Relaxed structures from a DFT study of interstitial H at the extrinsic stacking fault on (111) in Ge (Fd-3m)

They can include metastable forms, forms that only their symmetry keeps from distorting, and reference structures, such as a clean host or a free molecule. Many lattices were held, and may come from another functional. Learned potentials proposed many of the starting structures, and made any amorphous part.

A periodic cell with the fault and a point defect at one site (168 Ge and 1 H atoms, charge +1), relaxed in r2SCAN:
169
Lattice="12.0491 -6.9566 0 0 13.9131 0 0 0 22.9983" pbc="T T T"
Ge 6.024 -3.474 2.433
Ge 10.032 -3.466 2.421
Ge -0.001 0.007 2.436
Ge 4.018 0.007 2.436
Ge 8.03 0.007 2.432
Ge 2.008 3.488 2.426
Ge 6.033 3.49 2.421
Ge 10.042 3.483 2.432
Ge 0 6.962 2.432
Ge 4.017 6.962 2.432
Ge 8.036 6.963 2.433
Ge 2.009 10.445 2.442
Ge 8.033 -4.631 3.247
Ge 12.041 -4.622 3.227
Ge 6.025 -1.156 3.249
Ge 10.039 -1.151 3.246
Ge 4.026 2.334 3.227
Ge 8.034 2.326 3.247
Ge 2.009 5.805 3.247
Ge 6.028 5.805 3.246
Ge 10.042 5.801 3.25
Ge 0.001 9.281 3.249
Ge 4.017 9.28 3.249
Ge 2.009 -1.145 3.262
Ge 8.032 -4.629 5.705
Ge 12.024 -4.609 5.679
Ge 2.008 -1.154 5.731
Ge 6.029 -1.155 5.708
Ge 10.036 -1.147 5.703
Ge 4.041 2.348 5.679
Ge 8.034 2.327 5.705
Ge 2.008 5.804 5.705
Ge 6.031 5.809 5.703
Ge 10.037 5.801 5.708
Ge 0.002 9.275 5.706
Ge 4.015 9.274 5.706
Ge 2.009 1.207 6.444
Ge 10.041 -5.792 6.523
Ge 4.022 -2.32 6.526
Ge 8.036 -2.313 6.533
Ge 12.044 -2.3 6.526
Ge 6.027 1.165 6.522
Ge 10.039 1.168 6.531
Ge 8.031 4.643 6.532
Ge 12.045 4.637 6.527
Ge 4.024 4.657 6.526
Ge 2.009 8.119 6.532
Ge 6.029 8.124 6.531
Ge 2.009 1.562 8.88
Ge 8.031 -2.32 9.011
Ge 12.031 -2.269 9.007
Ge 10.019 1.149 9.01
Ge 6.033 1.159 9
Ge 8.037 4.636 9.011
Ge 11.979 4.571 9.002
Ge 4.037 4.687 9.007
Ge 2.01 8.111 9.011
Ge 6.049 8.106 9.009
Ge 10.035 8.115 9.001
Ge 4.089 11.527 9.002
H 2.012 0.004 9.439
Ge 8.035 -4.634 9.846
Ge 10.018 -1.15 9.849
Ge 8.031 2.322 9.846
Ge 2.009 5.802 9.847
Ge 6.049 5.807 9.849
Ge 11.981 -4.57 9.863
Ge 6.036 -1.151 9.856
Ge 12.031 2.267 9.853
Ge 4.085 2.387 9.863
Ge 10.031 5.805 9.857
Ge 4.036 9.224 9.853
Ge 2.009 12.34 9.984
Ge 6.036 -1.167 12.306
Ge 10.041 -1.166 12.302
Ge 0.008 2.324 12.314
Ge 4.012 2.323 12.314
Ge 8.033 2.313 12.3
Ge 12.043 2.306 12.308
Ge 2.01 5.802 12.3
Ge 6.028 5.791 12.302
Ge 10.034 5.789 12.307
Ge 4.027 9.263 12.308
Ge 8.036 9.269 12.3
Ge 2.01 12.723 12.391
Ge 10.038 -3.484 13.128
Ge 4.035 -0.002 13.124
Ge 8.038 -0.003 13.128
Ge 12.046 -0.01 13.129
Ge 2.009 3.488 13.131
Ge 6.03 3.473 13.128
Ge 10.039 3.471 13.127
Ge 4.021 6.947 13.129
Ge 8.03 6.954 13.128
Ge 12.034 6.955 13.124
Ge 6.029 10.427 13.127
Ge 2.009 10.387 13.159
Ge 6.026 -3.481 15.607
Ge 10.041 -3.48 15.608
Ge 0.001 0 15.607
Ge 4.018 0 15.607
Ge 8.034 -0.001 15.606
Ge 2.009 3.479 15.61
Ge 6.026 3.477 15.607
Ge 10.041 3.476 15.607
Ge -0.001 6.952 15.607
Ge 4.019 6.951 15.608
Ge 8.033 6.955 15.607
Ge 2.009 10.419 15.633
Ge 8.035 -4.639 16.427
Ge 6.027 -1.161 16.425
Ge 10.041 -1.161 16.427
Ge 0.002 2.319 16.427
Ge 4.018 2.319 16.426
Ge 8.034 2.317 16.427
Ge 12.043 2.312 16.435
Ge 2.009 5.798 16.429
Ge 6.028 5.796 16.427
Ge 10.042 5.796 16.425
Ge 4.025 9.268 16.434
Ge 2.01 12.751 16.424
Ge 8.033 -4.638 18.885
Ge 2.008 -1.159 18.883
Ge 6.023 -1.159 18.882
Ge 10.04 -1.159 18.884
Ge 0.001 2.319 18.885
Ge 4.016 2.32 18.884
Ge 8.032 2.319 18.884
Ge 12.046 2.317 18.89
Ge 2.008 5.799 18.886
Ge 6.026 5.797 18.884
Ge 10.043 5.798 18.882
Ge 4.019 9.274 18.89
Ge 10.042 -5.796 19.699
Ge 4.017 -2.318 19.699
Ge 8.031 -2.317 19.696
Ge 2.009 1.16 19.699
Ge 6.024 1.16 19.698
Ge 10.039 1.159 19.702
Ge 0 4.64 19.697
Ge 4.017 4.64 19.697
Ge 8.036 4.64 19.696
Ge 2.009 8.118 19.703
Ge 6.028 8.115 19.702
Ge 0.001 11.595 19.699
Ge 10.042 -5.794 22.157
Ge 4.016 -2.315 22.158
Ge 8.029 -2.314 22.153
Ge 2.008 1.163 22.158
Ge 6.023 1.163 22.157
Ge 10.039 1.162 22.159
Ge -0.001 4.642 22.154
Ge 4.017 4.642 22.154
Ge 8.037 4.642 22.153
Ge 2.008 8.122 22.161
Ge 6.026 8.118 22.159
Ge 0.001 11.598 22.158
Ge 6.024 -3.475 22.973
Ge 10.038 -3.472 22.964
Ge 0.002 0.003 22.975
Ge 4.016 0.003 22.974
Ge 8.031 0.003 22.973
Ge 2.008 3.484 22.968
Ge 6.029 3.485 22.964
Ge 10.042 3.482 22.972
Ge 0 6.961 22.973
Ge 4.017 6.96 22.973
Ge 8.036 6.96 22.973
Ge 2.009 10.442 22.979

A periodic cell with the fault and a point defect at one site (168 Ge and 1 H atoms, charge +1), relaxed in r2SCAN:
169
Lattice="12.0491 -6.9566 0 0 13.9131 0 0 0 22.9983" pbc="T T T"
Ge 10.037 -3.474 2.432
Ge -0.001 0.001 2.433
Ge 4.017 -0.002 2.432
Ge 8.035 0.001 2.432
Ge 12.046 0.005 2.433
Ge 2.006 3.482 2.431
Ge 6.028 3.482 2.432
Ge 10.047 3.483 2.432
Ge 4.018 6.96 2.432
Ge 8.038 6.961 2.433
Ge 2.009 10.432 2.432
Ge 6.026 10.432 2.432
Ge 12.045 -4.634 3.24
Ge 6.028 -1.163 3.239
Ge 4.017 2.321 3.238
Ge 8.04 2.323 3.239
Ge 2.006 5.803 3.24
Ge 6.03 5.803 3.24
Ge 2.008 12.751 3.24
Ge 8.034 -4.635 3.253
Ge 10.042 -1.157 3.251
Ge 10.043 5.8 3.252
Ge 0.002 9.278 3.254
Ge 4.018 9.277 3.251
Ge 8.033 -4.635 5.711
Ge 12.035 -4.63 5.693
Ge 6.028 -1.173 5.692
Ge 10.039 -1.156 5.709
Ge 4.017 2.321 5.696
Ge 8.049 2.327 5.692
Ge 1.997 5.81 5.693
Ge 6.037 5.81 5.693
Ge 10.043 5.8 5.71
Ge 0.001 9.278 5.712
Ge 4.017 9.275 5.709
Ge 2.006 12.741 5.693
Ge 10.04 -5.795 6.533
Ge 4.018 -2.317 6.525
Ge 8.036 -2.318 6.533
Ge 1.992 1.152 6.481
Ge 6.044 1.152 6.478
Ge 10.045 1.162 6.533
Ge 0 4.641 6.525
Ge 8.034 4.641 6.525
Ge 4.017 4.661 6.481
Ge 2.009 8.121 6.533
Ge 6.026 8.121 6.533
Ge 0 11.596 6.534
Ge 10.038 -5.794 9.014
Ge 8.035 -2.318 9.014
Ge 12.041 -2.31 9.004
Ge 1.939 1.123 8.958
Ge 6.095 1.122 8.953
Ge 10.045 1.164 9.015
Ge 8.042 4.646 9.005
Ge 4.017 4.722 8.957
Ge 2.007 8.122 9.014
Ge 6.027 8.122 9.015
Ge -0.001 11.596 9.015
Ge 4.017 11.588 9.005
Ge 4.017 2.321 9.411
Ge 8.032 -4.635 9.842
Ge 12.037 -4.621 9.84
Ge 6.018 -1.172 9.84
Ge 10.036 -1.153 9.841
Ge 8.042 2.335 9.84
Ge 1.99 5.803 9.84
Ge 6.041 5.802 9.841
Ge 10.045 5.803 9.842
Ge 0 9.279 9.842
Ge 4.016 9.273 9.842
Ge 2.015 12.74 9.841
H 4.059 2.314 11.068
Ge 8.034 -4.634 12.295
Ge 12.038 -4.648 12.295
Ge 6.043 -1.157 12.296
Ge 10.048 -1.158 12.295
Ge 8.044 2.309 12.297
Ge 2.016 5.818 12.295
Ge 6.019 5.817 12.297
Ge 10.037 5.798 12.296
Ge 0.001 9.28 12.295
Ge 4.018 9.285 12.295
Ge 1.993 12.755 12.297
Ge 4.018 2.323 12.725
Ge 6.026 -3.477 13.122
Ge 10.038 -3.475 13.122
Ge 8.043 -0.001 13.131
Ge 10.044 3.481 13.122
Ge -0.001 6.963 13.122
Ge 4.017 6.97 13.131
Ge 8.034 6.963 13.122
Ge 12.041 6.955 13.131
Ge 2.007 10.436 13.122
Ge 4.017 -0.077 13.18
Ge 1.938 3.522 13.176
Ge 6.094 3.522 13.183
Ge 6.026 -3.478 15.603
Ge 10.039 -3.475 15.603
Ge 0 0.002 15.611
Ge 8.034 0.002 15.611
Ge 10.044 3.482 15.603
Ge -0.001 6.961 15.603
Ge 4.017 6.96 15.611
Ge 8.035 6.961 15.604
Ge 2.009 10.435 15.604
Ge 4.017 -0.018 15.656
Ge 1.992 3.49 15.653
Ge 6.044 3.491 15.658
Ge 8.035 -4.635 16.425
Ge 12.036 -4.64 16.443
Ge 6.038 -1.167 16.443
Ge 10.044 -1.157 16.427
Ge 4.018 2.322 16.44
Ge 8.05 2.317 16.444
Ge 2.007 5.815 16.442
Ge 6.029 5.816 16.444
Ge 10.041 5.799 16.428
Ge 0.002 9.279 16.425
Ge 4.018 9.28 16.427
Ge 1.998 12.746 16.444
Ge 8.033 -4.636 18.884
Ge 12.045 -4.638 18.896
Ge 6.029 -1.162 18.897
Ge 10.042 -1.158 18.885
Ge 4.017 2.32 18.898
Ge 8.039 2.319 18.898
Ge 2.007 5.803 18.896
Ge 6.027 5.804 18.898
Ge 10.042 5.798 18.886
Ge 0.001 9.277 18.884
Ge 4.017 9.277 18.885
Ge 2.005 12.751 18.897
Ge 4.018 -2.319 19.704
Ge 8.038 -2.32 19.704
Ge 2.006 1.159 19.705
Ge 6.029 1.159 19.705
Ge 10.046 1.159 19.705
Ge -0.001 4.64 19.704
Ge 4.017 4.643 19.705
Ge 8.036 4.64 19.705
Ge 12.046 4.637 19.705
Ge 2.009 8.122 19.704
Ge 6.026 8.122 19.705
Ge 10.038 8.116 19.704
Ge 10.041 -5.795 22.16
Ge 4.017 -2.319 22.161
Ge 8.034 -2.318 22.16
Ge 2.008 1.16 22.161
Ge 6.026 1.16 22.161
Ge 10.043 1.161 22.16
Ge -0.001 4.64 22.161
Ge 4.017 4.64 22.161
Ge 8.036 4.64 22.162
Ge 2.009 8.118 22.16
Ge 6.026 8.118 22.16
Ge 0 11.595 22.16
Ge 6.027 -3.478 22.975
Ge 10.041 -3.476 22.975
Ge 0 0.001 22.974
Ge 4.018 0.001 22.973
Ge 8.036 0.001 22.973
Ge 2.008 3.481 22.973
Ge 6.027 3.48 22.973
Ge 10.044 3.48 22.975
Ge 0.001 6.959 22.975
Ge 4.018 6.96 22.974
Ge 8.035 6.959 22.975
Ge 2.009 10.435 22.975

A periodic cell with the fault and a point defect at one site (168 Ge and 1 H atoms, charge +1), relaxed in r2SCAN:
169
Lattice="12.0491 -6.9566 0 0 13.9131 0 0 0 22.9983" pbc="T T T"
H 0.043 0.001 1.209
Ge 6.021 -3.472 2.437
Ge 10.024 -3.472 2.44
Ge 4.026 0.017 2.439
Ge 8.034 0.003 2.439
Ge 2.026 3.483 2.439
Ge 6.029 3.483 2.438
Ge 10.048 3.465 2.439
Ge 0.001 6.955 2.438
Ge 4.017 6.96 2.439
Ge 8.022 6.974 2.439
Ge 2.003 10.423 2.44
Ge 0.002 0.003 2.869
Ge 8.025 -4.629 3.271
Ge 2.079 -1.196 3.325
Ge 6.029 -1.156 3.261
Ge 10.042 -1.152 3.263
Ge 4.026 2.327 3.271
Ge 8.032 2.321 3.262
Ge 0.001 2.402 3.321
Ge 2.011 5.803 3.262
Ge 6.023 5.799 3.262
Ge 9.974 5.761 3.318
Ge 0.002 9.269 3.271
Ge 4.02 9.277 3.262
Ge 8.03 -4.633 5.727
Ge 6.026 -1.156 5.721
Ge 10.04 -1.156 5.722
Ge 4.021 2.324 5.728
Ge 8.034 2.32 5.722
Ge 2.01 5.799 5.722
Ge 6.024 5.801 5.722
Ge 0.001 9.273 5.728
Ge 4.017 9.276 5.722
Ge 2.027 -1.167 5.777
Ge 0.001 2.341 5.774
Ge 10.024 5.79 5.772
Ge 8.034 -2.313 6.545
Ge 6.028 1.161 6.545
Ge 10.04 1.161 6.546
Ge 4.018 4.643 6.546
Ge 2.012 8.117 6.545
Ge 6.024 8.118 6.545
Ge 10.035 -5.79 6.557
Ge 4.038 -2.328 6.569
Ge 2.017 1.167 6.559
Ge 8.015 4.629 6.567
Ge 0.001 4.662 6.568
Ge 0.001 11.589 6.558
Ge 10.04 -5.794 9.035
Ge 4.024 -2.321 9.042
Ge 8.034 -2.316 9.024
Ge 2.011 1.163 9.036
Ge 6.026 1.161 9.025
Ge 10.041 1.162 9.025
Ge 0.001 4.647 9.042
Ge 4.017 4.64 9.025
Ge 8.027 4.637 9.041
Ge 2.009 8.118 9.025
Ge 6.025 8.118 9.024
Ge 0.001 11.594 9.035
Ge 8.03 -4.634 9.845
Ge 2.01 -1.159 9.848
Ge 6.029 -1.156 9.848
Ge 10.037 -1.155 9.848
Ge 0 2.323 9.848
Ge 4.02 2.323 9.846
Ge 8.032 2.316 9.848
Ge 2.012 5.802 9.848
Ge 6.02 5.801 9.847
Ge 10.039 5.798 9.848
Ge 0 9.273 9.847
Ge 4.017 9.272 9.848
Ge 8.032 -4.633 12.298
Ge 2.011 -1.157 12.299
Ge 6.028 -1.154 12.299
Ge 10.039 -1.155 12.299
Ge 0.001 2.323 12.3
Ge 4.021 2.324 12.298
Ge 8.035 2.319 12.299
Ge 2.012 5.801 12.299
Ge 6.024 5.803 12.298
Ge 10.041 5.8 12.299
Ge 0.001 9.275 12.299
Ge 4.017 9.276 12.299
Ge 6.022 -3.474 13.112
Ge 10.04 -3.475 13.113
Ge 0.001 0.002 13.114
Ge 4.019 0.003 13.113
Ge 8.033 0.003 13.121
Ge 2.01 3.482 13.114
Ge 6.029 3.484 13.112
Ge 10.041 3.479 13.114
Ge 0 6.955 13.113
Ge 4.017 6.959 13.121
Ge 8.032 6.96 13.113
Ge 2.009 10.436 13.113
Ge 6.019 -3.472 15.589
Ge 10.039 -3.473 15.591
Ge 0 0.003 15.592
Ge 4.02 0.004 15.591
Ge 8.033 0.003 15.598
Ge 2.011 3.484 15.591
Ge 6.032 3.485 15.588
Ge 10.041 3.478 15.591
Ge 0 6.952 15.589
Ge 4.017 6.96 15.598
Ge 8.03 6.961 15.591
Ge 2.009 10.434 15.591
Ge 8.027 -4.631 16.399
Ge 2.012 -1.158 16.403
Ge 6.026 -1.155 16.415
Ge 10.041 -1.156 16.416
Ge 0.001 2.325 16.404
Ge 4.025 2.327 16.398
Ge 8.034 2.321 16.416
Ge 2.01 5.8 16.416
Ge 6.025 5.801 16.415
Ge 10.039 5.799 16.404
Ge 0.001 9.271 16.399
Ge 4.017 9.278 16.415
Ge 4.038 2.334 18.849
Ge 8.015 -4.623 18.851
Ge 2.016 -1.161 18.858
Ge 6.026 -1.155 18.873
Ge 10.04 -1.156 18.873
Ge 0 2.331 18.859
Ge 8.034 2.319 18.873
Ge 2.011 5.8 18.873
Ge 6.024 5.801 18.873
Ge 10.034 5.796 18.859
Ge 0.001 9.256 18.85
Ge 4.017 9.276 18.873
Ge 10.026 -5.784 19.64
Ge 2.028 1.174 19.634
Ge 0.001 11.578 19.637
Ge 4.021 -2.318 19.686
Ge 8.034 -2.314 19.692
Ge 6.027 1.162 19.692
Ge 10.041 1.162 19.692
Ge 0.001 4.645 19.687
Ge 4.018 4.643 19.692
Ge 8.03 4.639 19.687
Ge 2.011 8.118 19.693
Ge 6.025 8.119 19.692
Ge 9.973 -5.754 22.096
Ge 4.025 -2.32 22.144
Ge 2.078 1.203 22.088
Ge 8.025 4.636 22.145
Ge 0.001 4.651 22.145
Ge 0.001 11.518 22.092
Ge 8.031 -2.314 22.153
Ge 6.027 1.163 22.153
Ge 10.041 1.159 22.153
Ge 4.019 4.642 22.153
Ge 2.01 8.117 22.153
Ge 6.022 8.12 22.152
Ge 0.002 0.003 22.545
Ge 6.03 -3.477 22.978
Ge 10.049 -3.458 22.977
Ge 4.026 -0.01 22.976
Ge 8.034 0.004 22.978
Ge 2.003 3.496 22.976
Ge 6.022 3.479 22.979
Ge 10.026 3.479 22.976
Ge 8.023 6.946 22.977
Ge 0.002 6.965 22.979
Ge 4.018 6.96 22.978
Ge 2.026 10.437 22.977

A periodic cell with the fault and a point defect at one site (168 Ge and 1 H atoms, charge +1), relaxed in r2SCAN:
169
Lattice="12.0491 -6.9566 0 0 13.9131 0 0 0 22.9983" pbc="T T T"
Ge 9.974 3.415 -0.001
Ge 2.077 10.371 -0.001
Ge 0.001 0.406 0.125
Ge 6.024 -3.467 2.444
Ge 4.026 0.014 2.449
Ge 8.033 0.011 2.445
Ge 6.026 3.489 2.444
Ge 0.001 6.958 2.445
Ge 4.018 6.967 2.445
Ge 8.024 6.97 2.449
Ge 10.033 -3.46 2.451
Ge 0 0.037 2.538
Ge 2.017 3.496 2.45
Ge 10.048 3.48 2.457
Ge 2.003 10.436 2.456
Ge 8.03 -4.626 3.268
Ge 2.026 -1.152 3.266
Ge 6.03 -1.151 3.268
Ge 10.039 -1.145 3.27
Ge 4.021 2.331 3.267
Ge 8.03 2.329 3.267
Ge 0.001 2.372 3.3
Ge 2.013 5.812 3.27
Ge 6.022 5.805 3.268
Ge 10.024 5.804 3.266
Ge 0.001 9.272 3.271
Ge 4.022 9.285 3.267
Ge 8.032 -4.63 5.725
Ge 2.01 -1.155 5.726
Ge 6.026 -1.152 5.724
Ge 10.039 -1.15 5.727
Ge 4.018 2.326 5.724
Ge 8.033 2.326 5.725
Ge 2.01 5.807 5.727
Ge 6.025 5.804 5.725
Ge 10.042 5.801 5.726
Ge 0.001 9.28 5.728
Ge 4.017 9.283 5.724
Ge 0 2.341 5.75
Ge 10.04 -5.79 6.544
Ge 4.02 -2.312 6.545
Ge 8.033 -2.312 6.545
Ge 2.011 1.167 6.544
Ge 6.026 1.167 6.544
Ge 10.041 1.168 6.547
Ge 4.018 4.645 6.545
Ge 8.032 4.644 6.545
Ge 2.012 8.124 6.547
Ge 6.026 8.123 6.544
Ge 0.002 11.6 6.544
Ge 0.001 4.659 6.556
Ge 10.042 -5.793 9.024
Ge 4.018 -2.314 9.024
Ge 8.033 -2.315 9.024
Ge 2.011 1.163 9.023
Ge 6.026 1.164 9.023
Ge 10.042 1.165 9.026
Ge 0.001 4.647 9.032
Ge 4.018 4.642 9.023
Ge 8.034 4.643 9.024
Ge 2.01 8.121 9.025
Ge 6.026 8.12 9.024
Ge 0.002 11.599 9.024
Ge 8.033 -4.635 9.842
Ge 2.009 -1.156 9.842
Ge 6.025 -1.155 9.842
Ge 10.038 -1.155 9.843
Ge 0.001 2.323 9.84
Ge 4.017 2.322 9.842
Ge 8.033 2.323 9.842
Ge 2.011 5.802 9.843
Ge 6.025 5.801 9.842
Ge 10.042 5.801 9.842
Ge 0.001 9.28 9.843
Ge 4.017 9.28 9.842
Ge 8.035 -4.636 12.294
Ge 2.011 -1.157 12.295
Ge 6.028 -1.157 12.295
Ge 10.04 -1.158 12.294
Ge 0.003 2.321 12.294
Ge 4.019 2.321 12.294
Ge 8.034 2.322 12.295
Ge 2.014 5.799 12.294
Ge 6.027 5.8 12.295
Ge 10.044 5.8 12.295
Ge 0.003 9.278 12.297
Ge 4.02 9.279 12.295
Ge 6.027 -3.476 13.113
Ge 10.043 -3.478 13.111
Ge 0.002 0.002 13.113
Ge 4.019 0.002 13.112
Ge 8.034 0.003 13.113
Ge 2.01 3.479 13.111
Ge 6.025 3.48 13.113
Ge 10.042 3.481 13.113
Ge 0.002 6.954 13.104
Ge 4.019 6.959 13.113
Ge 8.035 6.958 13.112
Ge 2.012 10.437 13.113
Ge 6.027 -3.479 15.592
Ge 10.04 -3.48 15.59
Ge 0.001 0.001 15.593
Ge 4.02 -0.001 15.591
Ge 8.034 -0.001 15.592
Ge 2.011 3.476 15.59
Ge 6.025 3.477 15.593
Ge 10.04 3.477 15.593
Ge 0.001 6.941 15.58
Ge 4.018 6.955 15.592
Ge 8.032 6.955 15.591
Ge 2.012 10.433 15.592
Ge 8.035 -4.64 16.412
Ge 2.01 -1.158 16.411
Ge 6.027 -1.16 16.412
Ge 10.041 -1.163 16.41
Ge 0.002 2.32 16.409
Ge 4.018 2.317 16.411
Ge 8.033 2.317 16.412
Ge 2.012 5.794 16.409
Ge 6.026 5.796 16.412
Ge 10.043 5.798 16.411
Ge 0.002 9.259 16.385
Ge 4.02 9.274 16.412
Ge 0.001 9.228 18.835
Ge 2.026 -1.161 18.871
Ge 6.03 -1.161 18.869
Ge 10.039 -1.168 18.867
Ge 0 2.328 18.866
Ge 4.021 2.314 18.869
Ge 8.03 2.312 18.869
Ge 2.012 5.788 18.867
Ge 6.021 5.795 18.869
Ge 10.025 5.796 18.871
Ge 4.021 9.269 18.868
Ge 8.03 9.271 18.869
Ge 0.001 11.561 19.599
Ge 10.048 -5.793 19.681
Ge 4.027 -2.326 19.687
Ge 8.033 -2.324 19.69
Ge 10.034 1.148 19.686
Ge 2.003 1.163 19.68
Ge 6.025 1.155 19.693
Ge 0.001 4.642 19.692
Ge 4.019 4.632 19.69
Ge 8.025 4.63 19.687
Ge 2.018 8.104 19.685
Ge 6.027 8.111 19.693
Ge 0.001 11.192 22.012
Ge 9.974 -5.728 22.139
Ge 4.026 -2.312 22.142
Ge 8.011 -2.306 22.148
Ge 10.024 1.113 22.146
Ge 2.076 1.229 22.138
Ge 8.024 4.644 22.142
Ge 4.039 4.65 22.148
Ge 2.026 8.069 22.145
Ge 6.023 1.165 22.151
Ge 0 4.645 22.151
Ge 6.027 8.122 22.15
H 12.045 5.802 22.56
Ge 6.024 -3.478 22.985
Ge 10.024 -3.426 22.99
Ge 4.026 -0.001 22.992
Ge 8.012 -0.007 22.985
Ge 2.028 3.531 22.989
Ge 6.027 3.479 22.984
Ge 4.04 6.95 22.985
Ge 0.001 6.954 22.985
Ge 8.025 6.955 22.992

A periodic cell with the fault and a point defect at one site (168 Ge and 1 H atoms, charge +1), relaxed in r2SCAN:
169
Lattice="12.0491 -6.9566 0 0 13.9131 0 0 0 22.9983" pbc="T T T"
Ge 6.025 -3.479 2.43
Ge 10.045 -3.478 2.427
Ge 0.007 -0.005 2.426
Ge 4.02 -0.009 2.428
Ge 8.034 -0.01 2.428
Ge 12.048 -0.002 2.428
Ge 1.997 3.466 2.426
Ge 6.031 3.457 2.432
Ge 10.046 3.471 2.43
Ge 4.007 6.964 2.431
Ge 8.072 6.973 2.396
Ge 2.004 10.432 2.428
Ge 8.037 -4.631 3.245
Ge 4.008 2.314 3.238
Ge 8.042 2.307 3.246
Ge 2.005 5.783 3.238
Ge 6.052 5.807 3.161
Ge 10.055 5.789 3.245
Ge 4.015 9.28 3.246
Ge 12.044 -4.647 3.253
Ge 6.027 -1.162 3.254
Ge 10.043 -1.163 3.251
Ge 0.003 9.27 3.254
Ge 2.011 12.748 3.25
Ge 6.379 5.995 5.574
Ge 8.063 -4.606 5.704
Ge 12.041 -4.648 5.711
Ge 6.017 -1.167 5.711
Ge 10.017 -1.153 5.708
Ge 3.987 2.216 5.695
Ge 8.028 2.298 5.701
Ge 12.043 2.307 5.711
Ge 1.913 5.815 5.694
Ge 10.092 5.799 5.703
Ge 4 9.273 5.701
Ge 2.007 12.72 5.707
H 5.021 5.187 6.104
Ge 8.027 -2.302 6.548
Ge 10.038 1.154 6.546
Ge 10.042 8.111 6.547
Ge 0.018 11.572 6.548
Ge 4.017 11.586 6.546
Ge 11.995 -2.334 6.551
Ge 1.971 1.11 6.55
Ge 6.026 1.146 6.557
Ge 8.125 4.602 6.556
Ge 2.002 8.116 6.558
Ge 6.042 8.203 6.557
Ge 3.665 4.428 6.678
Ge 8.021 -2.327 9.027
Ge 12.027 -2.329 9.032
Ge 1.992 1.138 9.031
Ge 6.018 1.149 9.035
Ge 10.034 1.147 9.025
Ge 8.034 4.627 9.032
Ge 12.041 4.624 9.027
Ge 2 8.108 9.035
Ge 6.02 8.115 9.033
Ge 10.036 8.108 9.025
Ge 4.007 11.587 9.025
Ge 3.974 4.608 9.114
Ge 8.027 2.306 9.849
Ge 6.018 5.788 9.826
Ge 4.006 9.27 9.85
Ge 12.04 -4.649 9.852
Ge 6.013 -1.172 9.852
Ge 10.024 -1.169 9.854
Ge 4.001 2.276 9.877
Ge 12.037 2.307 9.852
Ge 1.968 5.797 9.877
Ge 10.038 5.792 9.851
Ge 8.031 9.267 9.851
Ge 1.996 12.736 9.854
Ge 12.04 -4.647 12.305
Ge 6.016 -1.169 12.305
Ge 10.03 -1.169 12.307
Ge 4.005 2.297 12.324
Ge 8.027 2.31 12.303
Ge 12.04 2.309 12.305
Ge 1.989 5.792 12.324
Ge 6.01 5.784 12.291
Ge 10.034 5.788 12.304
Ge 4.01 9.267 12.304
Ge 8.026 9.267 12.304
Ge 1.999 12.741 12.307
Ge 10.032 -3.488 13.125
Ge 4.006 -0.02 13.134
Ge 8.022 -0.009 13.124
Ge 12.031 -0.006 13.134
Ge 1.997 3.467 13.128
Ge 6.016 3.466 13.12
Ge 10.033 3.469 13.123
Ge 4.006 6.948 13.12
Ge 8.021 6.945 13.114
Ge 12.041 6.947 13.125
Ge 1.999 10.423 13.124
Ge 6.017 10.425 13.123
Ge 10.034 -3.487 15.603
Ge 4.009 -0.013 15.61
Ge 8.025 -0.007 15.603
Ge 12.039 -0.007 15.61
Ge 2.001 3.47 15.605
Ge 6.018 3.471 15.6
Ge 10.034 3.47 15.602
Ge 4.011 6.948 15.601
Ge 8.023 6.947 15.597
Ge 12.042 6.948 15.603
Ge 2.001 10.425 15.603
Ge 6.018 10.426 15.602
Ge 12.044 -4.645 16.42
Ge 6.02 -1.168 16.425
Ge 10.032 -1.168 16.424
Ge 4.011 2.31 16.42
Ge 8.027 2.312 16.42
Ge 12.043 2.313 16.425
Ge 2.003 5.79 16.421
Ge 6.018 5.789 16.422
Ge 10.033 5.789 16.418
Ge 4.011 9.267 16.42
Ge 8.026 9.266 16.419
Ge 2 12.744 16.424
Ge 12.047 -4.643 18.875
Ge 6.02 -1.168 18.881
Ge 10.035 -1.167 18.88
Ge 4.013 2.312 18.878
Ge 8.028 2.311 18.878
Ge 12.044 2.312 18.881
Ge 2.004 5.791 18.878
Ge 6.02 5.79 18.88
Ge 10.035 5.79 18.877
Ge 4.011 9.268 18.878
Ge 8.027 9.267 18.877
Ge 2.002 12.745 18.88
Ge 8.029 -2.327 19.695
Ge 12.046 -2.325 19.692
Ge 2.006 1.153 19.692
Ge 6.021 1.153 19.693
Ge 10.036 1.152 19.694
Ge 4.012 4.631 19.693
Ge 8.029 4.63 19.693
Ge 12.044 4.631 19.695
Ge 2.005 8.109 19.694
Ge 6.019 8.109 19.694
Ge 10.041 8.111 19.685
Ge 4.012 11.587 19.694
Ge 10.05 -5.797 22.14
Ge 12.047 -2.324 22.15
Ge 2.008 1.152 22.149
Ge 8.03 -2.327 22.152
Ge 6.023 1.151 22.152
Ge 10.038 1.153 22.152
Ge 4.012 4.63 22.153
Ge 8.032 4.629 22.152
Ge 12.046 4.631 22.152
Ge 2.005 8.111 22.152
Ge 6.021 8.111 22.152
Ge 4.013 11.587 22.152
Ge 8.043 6.957 22.942
Ge 10.041 -3.483 22.967
Ge 4.015 -0.007 22.968
Ge 8.031 -0.007 22.968
Ge 12.047 -0.006 22.968
Ge 2.005 3.471 22.965
Ge 6.021 3.471 22.968
Ge 10.04 3.471 22.97
Ge 4.013 6.949 22.968
Ge 2.006 10.429 22.968
Ge 6.022 10.43 22.97
Ge 0.002 13.907 22.967
